Relaxed crystal structures

NaLaO2 (I41/amd), relaxed in HSE06:
{"group": "I4_1/amd", "origin": 1, "cell": {"a": 4.783, "c": 11.472}, "sites": [["La", "4a", 0, 0, 0], ["Na", "4b", 0, 0, 0.5], ["O", "8e", 0, 0, 0.2144]]}

NaAcO2 (I41/amd), relaxed in r2SCAN:
{"group": "I4_1/amd", "origin": 1, "cell": {"a": 4.925, "c": 12.052}, "sites": [["Ac", "4a", 0, 0, 0], ["Na", "4b", 0, 0, 0.5], ["O", "8e", 0, 0, 0.2136]]}

NaYO2 (C2/c), relaxed in r2SCAN:
{"group": "C2/c", "cell": {"a": 6.623, "b": 13.196, "c": 6.022, "beta": 124.32}, "sites": [["Y", "4e", 0, 0.0568, 0.25], ["Y", "4e", 0, 0.3173, 0.25], ["Na", "4e", 0, 0.5697, 0.25], ["Na", "4e", 0, 0.8057, 0.25], ["O", "8f", 0.2303, 0.0619, 0.71], ["O", "8f", 0.2512, 0.3134, 0.7085]]}

NaAcO2 (C2/c), relaxed in r2SCAN:
{"group": "C2/c", "cell": {"a": 7.002, "b": 14.265, "c": 6.804, "beta": 120.8}, "sites": [["Ac", "4e", 0, 0.0568, 0.25], ["Ac", "4e", 0, 0.3186, 0.25], ["Na", "4e", 0, 0.5736, 0.25], ["Na", "4e", 0, 0.7995, 0.25], ["O", "8f", 0.2203, 0.0611, 0.6871], ["O", "8f", 0.2222, 0.3134, 0.6877]]}

NaAcO2 (R-3m), relaxed in r2SCAN:
{"group": "R-3m", "cell": {"a": 4.065, "c": 28.317}, "sites": [["Ac", "6c", 0, 0, 0.3905], ["Na", "6c", 0, 0, 0.1942], ["O", "6c", 0, 0, 0.3009], ["O", "6c", 0, 0, 0.1118]]}

NaAcO2 (Pnma), relaxed in r2SCAN:
{"group": "Pbnm", "cell": {"a": 6.019, "b": 12.356, "c": 3.798}, "sites": [["Ac", "4c", -0.0625, 0.8613, 0.25], ["Na", "4c", 0.5919, 0.0821, 0.25], ["O", "4c", 0.8558, 0.2208, 0.25], ["O", "4c", 0.2289, 0.0189, 0.25]]}
